Relaxed surfaces of Nd2Mn2O7 (Fd-3m)

Miller indices refer to the conventional cell with roughly a = 10.2 Å. A slab's termination, or an adsorbate's site, needn't be the most stable one. Unless it was free, the lattice is the bulk crystal's, which may come from another functional.

A (111) slab (8 Mn, 8 Nd and 28 O atoms, net moment 24 μB), relaxed in r2SCAN with the first 18 atoms held:
44
Lattice="7.1779 0 0 -3.589 6.2162 0 0 0 25.7763" pbc="T T F"
Nd 0 0 11.117
Nd 3.589 0 11.117
Nd -1.794 3.108 11.117
Mn 1.794 3.108 11.117
O -1.794 5.18 11.85
O 0.375 2.288 12.156
O 3.214 2.288 12.156
O 1.794 4.748 12.156
O 3.964 0.216 13.621
O 6.803 0.216 13.621
O 5.383 2.676 13.621
Mn 0 2.072 14.047
Mn 3.589 2.072 14.047
Nd -1.794 5.18 14.047
Mn 1.794 5.18 14.047
O 1.794 1.469 14.474
O 0.375 3.928 14.474
O 3.214 3.928 14.474
O 0.405 2.306 7.797
O 3.184 2.306 7.797
O 1.794 4.712 7.797
Nd 5.383 1.036 7.922
Mn 1.794 1.119 8.303
Mn 0.072 4.103 8.303
Mn 3.517 4.103 8.303
O -1.794 3.537 8.433
O -3.217 6.002 8.433
O -0.372 6.002 8.433
O 5.383 1.036 10.106
O 1.794 1.434 10.126
O 0.345 3.945 10.126
O 3.244 3.945 10.126
O -0.329 1.882 15.848
O 3.918 1.882 15.848
O 1.794 5.56 15.848
O -1.794 5.18 16.291
Nd 1.794 1.115 16.945
Nd 0.068 4.105 16.945
Nd 3.521 4.105 16.945
Mn 5.383 1.036 17.06
O 4.007 0.242 17.809
O 6.759 0.242 17.809
O 5.383 2.625 17.809
O 1.794 3.108 17.949

A (211) slab (20 Mn, 20 Nd and 70 O atoms, net moment 60 μB), relaxed in r2SCAN:
110
Lattice="7.1779 0 0 0 17.5822 0 0 0 25.8804" pbc="T T F"
O 0.427 0.331 7.778
O 3.009 0.878 7.879
Nd 4.282 12.269 8.092
Mn 3.619 2.413 8.188
O 3.181 14.167 8.21
O 0.062 14.373 8.181
O 5.261 2.326 8.284
O 2.457 11.033 8.414
O 1.835 6.756 8.523
Nd 5.504 17.187 8.58
O 5.404 7.005 8.703
Nd 1.831 8.943 8.99
Mn 1.607 17.525 8.951
Mn 5.385 8.712 9.399
O 5.373 10.579 9.392
O 5.31 15.056 9.406
O 3.119 3.469 9.478
O 3.149 16.519 9.615
O 0.391 3.516 9.725
Nd 0.087 5.921 9.755
Nd 3.547 6.025 9.84
O 0.327 16.484 9.805
Mn 7.088 14.579 9.92
Mn 3.513 14.686 9.883
O 3.716 8.423 10.127
O 7.08 8.461 10.092
O 6.696 12.752 10.159
O 3.953 12.762 10.256
O 1.742 1.059 10.423
O 1.709 14.221 10.488
O 5.375 0.627 10.573
Nd 1.678 11.85 10.581
Nd 5.542 2.894 10.81
O 5.382 5.122 10.808
Mn 1.701 3.029 10.862
Mn 5.372 11.682 10.999
O 1.842 4.859 11.31
O 1.809 9.319 11.446
O 6.809 10.666 11.74
Nd 3.543 0.005 11.843
O 3.992 10.639 11.817
O 3.877 15.137 11.751
O 6.728 15.062 11.754
O 3.269 2.546 12.01
Mn 0.07 8.819 11.975
Nd 7.098 17.492 11.951
O 0.376 2.505 12.086
O 0.414 6.906 12.106
O 3.22 6.905 12.142
Mn 3.566 8.839 12.062
O 5.412 8.347 12.492
O 5.334 12.726 12.579
O 1.775 12.382 12.796
Mn 1.829 5.861 12.94
Nd 5.418 5.861 12.94
Nd 1.795 14.652 12.94
Mn 5.302 14.652 12.94
O 1.775 16.921 13.085
O 5.334 16.578 13.302
O 5.412 3.374 13.388
O 3.22 4.817 13.739
Mn 3.566 2.883 13.819
O 0.414 4.816 13.774
O 0.376 9.216 13.794
Mn 0.07 2.903 13.906
O 3.269 9.175 13.87
Nd 7.098 11.811 13.929
Nd 3.543 11.717 14.038
O 3.992 1.083 14.063
O 6.809 1.055 14.14
O 3.877 14.167 14.129
O 6.728 14.242 14.126
O 1.809 2.402 14.434
O 1.842 6.863 14.571
Mn 5.372 0.04 14.881
Mn 1.701 8.693 15.018
O 5.382 6.599 15.073
Nd 5.542 8.828 15.071
O 5.375 11.095 15.307
Nd 1.678 17.454 15.3
O 1.709 15.083 15.393
O 1.742 10.663 15.458
O 3.953 16.542 15.624
O 6.696 16.552 15.722
O 3.716 3.298 15.754
O 7.08 3.26 15.788
Nd 3.547 5.697 16.04
Mn 3.513 14.618 15.997
Mn 7.088 14.724 15.96
Nd 0.087 5.8 16.125
O 0.327 12.82 16.076
O 0.391 8.206 16.156
O 3.149 12.785 16.265
O 3.119 8.252 16.403
O 5.373 1.142 16.488
Mn 5.385 3.01 16.482
O 5.31 14.248 16.475
Nd 1.831 2.779 16.89
Mn 1.607 11.778 16.929
O 5.404 4.717 17.177
Nd 5.504 12.116 17.3
O 1.835 4.965 17.358
O 2.457 0.688 17.467
O 5.261 9.395 17.597
Mn 3.619 9.309 17.692
O 0.062 14.93 17.699
O 3.181 15.137 17.671
Nd 4.282 17.035 17.789
O 3.009 10.843 18.002
O 0.427 11.39 18.102

A (110) slab (12 Mn, 12 Nd and 42 O atoms, net moment 36 μB), relaxed in r2SCAN with the first 22 atoms held:
66
Lattice="7.1779 0 0 0 10.1511 0 0 0 24.8669" pbc="T T F"
Nd 0 0 11.349
Nd 3.589 0 11.349
O 1.794 1.269 11.349
O 5.383 1.799 11.349
O 1.794 4.336 11.349
Mn 0 5.076 11.349
Mn 3.589 5.076 11.349
O 5.383 5.815 11.349
O 1.794 8.352 11.349
O 5.383 8.882 11.349
O 3.964 3.807 12.769
O 6.803 3.807 12.769
O 0.375 6.344 12.769
O 3.214 6.344 12.769
Nd 1.794 2.538 13.143
Mn 5.383 2.538 13.143
Mn 1.794 7.613 13.143
Nd 5.383 7.613 13.143
O 3.964 1.269 13.518
O 6.803 1.269 13.518
O 0.375 8.882 13.518
O 3.214 8.882 13.518
O 1.794 3.751 7.502
O 5.383 6.4 7.502
O 1.794 0.449 7.735
O 5.383 9.702 7.735
O 5.383 3.398 7.884
Nd 0 5.076 7.87
Nd 3.589 5.076 7.87
O 1.794 6.753 7.884
Mn 0 0 8.064
Mn 3.589 0 8.064
O 3.917 1.348 9.198
O 6.85 1.348 9.198
O 0.328 8.803 9.198
O 3.261 8.803 9.198
Nd 1.794 2.563 9.409
Nd 5.383 7.588 9.409
Mn 5.383 2.685 9.551
Mn 1.794 7.466 9.551
O 3.928 3.826 9.93
O 6.839 3.826 9.93
O 0.339 6.325 9.93
O 3.25 6.325 9.93
Mn 0 0 14.929
Mn 3.589 0 14.929
O 1.794 0.744 14.896
O 5.383 3.378 14.89
O 1.794 6.773 14.89
O 5.383 9.407 14.896
O 1.794 3.645 15.182
O 5.383 6.506 15.182
Nd 0 5.076 15.256
Nd 3.589 5.076 15.256
O 4.022 1.202 16.278
O 6.745 1.202 16.278
O 0.433 8.949 16.278
O 3.156 8.949 16.278
Mn 5.383 2.568 16.49
Mn 1.794 7.583 16.49
Nd 1.794 2.1 16.765
Nd 5.383 8.051 16.765
O 3.985 3.528 17.068
O 6.782 3.528 17.068
O 0.396 6.623 17.068
O 3.193 6.623 17.068

A (331) slab (20 Mn, 20 Nd and 70 O atoms, net moment 60 μB), relaxed in r2SCAN with the first 43 atoms held:
110
Lattice="7.1779 0 0 3.589 15.6439 0 0 0 27.6502" pbc="T T F"
Mn 3.589 4.94 11.666
Mn 7.178 4.94 11.666
Mn 5.383 12.762 11.666
Nd 8.972 12.762 11.666
O 1.794 4.221 11.835
O 3.964 11.613 12.322
O 6.803 11.613 12.322
O 5.383 1.751 12.418
O 1.794 1.235 12.539
Nd 0 0 12.83
Nd 3.589 0 12.83
O 3.214 6.501 12.757
O 7.552 6.501 12.757
Mn 1.794 7.822 12.83
Nd 5.383 7.822 12.83
O 3.214 9.143 12.904
O 7.552 9.143 12.904
O 8.972 14.409 13.121
O 5.383 13.893 13.243
O 3.964 4.031 13.339
O 6.803 4.031 13.339
O 8.972 11.423 13.825
Nd 1.794 2.882 13.995
Mn 5.383 2.882 13.995
Mn 3.589 10.704 13.995
Mn 7.178 10.704 13.995
O 5.383 9.984 14.164
O 3.964 1.733 14.65
O 6.803 1.733 14.65
O 1.794 7.514 14.746
O 5.383 6.999 14.868
O 3.964 12.265 15.086
O 6.803 12.265 15.086
Nd 3.589 5.764 15.159
Nd 7.178 5.764 15.159
Mn 5.383 13.585 15.159
Nd 8.972 13.585 15.159
O 3.964 14.906 15.233
O 6.803 14.906 15.233
O 1.794 4.528 15.45
O 5.383 4.013 15.572
O 3.214 9.794 15.668
O 7.552 9.794 15.668
O 5.383 5.416 7.629
O 1.794 5.917 7.979
O 1.794 2.862 8.237
Nd 3.602 4.214 8.326
Nd 7.165 4.214 8.326
O 5.383 2.572 8.692
O 3.176 8.12 8.847
O 7.591 8.12 8.847
O 5.383 15.314 9.208
Nd 5.383 6.958 9.298
Mn 1.794 7.107 9.265
O 8.972 14.422 9.375
Mn 3.576 14.92 9.604
Mn 7.19 14.92 9.604
O 8.972 11.245 10.025
O 3.271 5.821 10.051
O 7.496 5.821 10.051
O 5.383 11.64 10.213
Nd 1.794 2.045 10.327
O 3.93 0.845 10.429
O 6.837 0.845 10.429
Mn 5.383 2.215 10.464
Nd 3.545 9.956 10.511
Nd 7.222 9.956 10.511
O 3.923 3.396 10.603
O 6.844 3.396 10.603
O 5.383 8.667 10.746
O 8.972 8.154 11.011
O 3.911 13.902 11.067
O 6.856 13.902 11.067
O 5.383 5.657 11.493
O 1.794 1.596 16.136
Mn 8.972 8.728 16.199
Mn 3.574 0.842 16.303
Mn 7.193 0.842 16.303
Nd 5.383 8.833 16.258
O 5.383 0.136 16.471
O 3.259 7.532 16.876
O 7.508 7.532 16.876
O 5.383 13.196 17.081
Mn 5.383 3.631 17.279
O 4.011 2.426 17.359
O 6.756 2.426 17.359
O 8.972 12.982 17.412
Nd 1.794 3.563 17.572
O 3.954 4.935 17.609
O 6.812 4.935 17.609
O 8.972 9.835 17.834
O 0.418 0.01 17.897
O 3.171 0.01 17.897
Nd 3.586 11.681 17.994
Nd 7.181 11.681 17.994
O 5.383 10.208 18.063
Mn 3.499 6.625 18.388
Mn 7.268 6.625 18.388
Mn 5.383 14.417 18.408
O 1.794 5.874 18.526
O 5.383 7.167 18.512
Nd 8.972 14.857 18.605
O 3.965 13.578 19.254
O 6.802 13.578 19.254
O 3.18 7.902 19.606
O 7.586 7.902 19.606
Mn 8.972 9.304 19.561
Nd 5.383 9.032 19.921
O 3.21 10.379 19.961
O 7.557 10.379 19.961
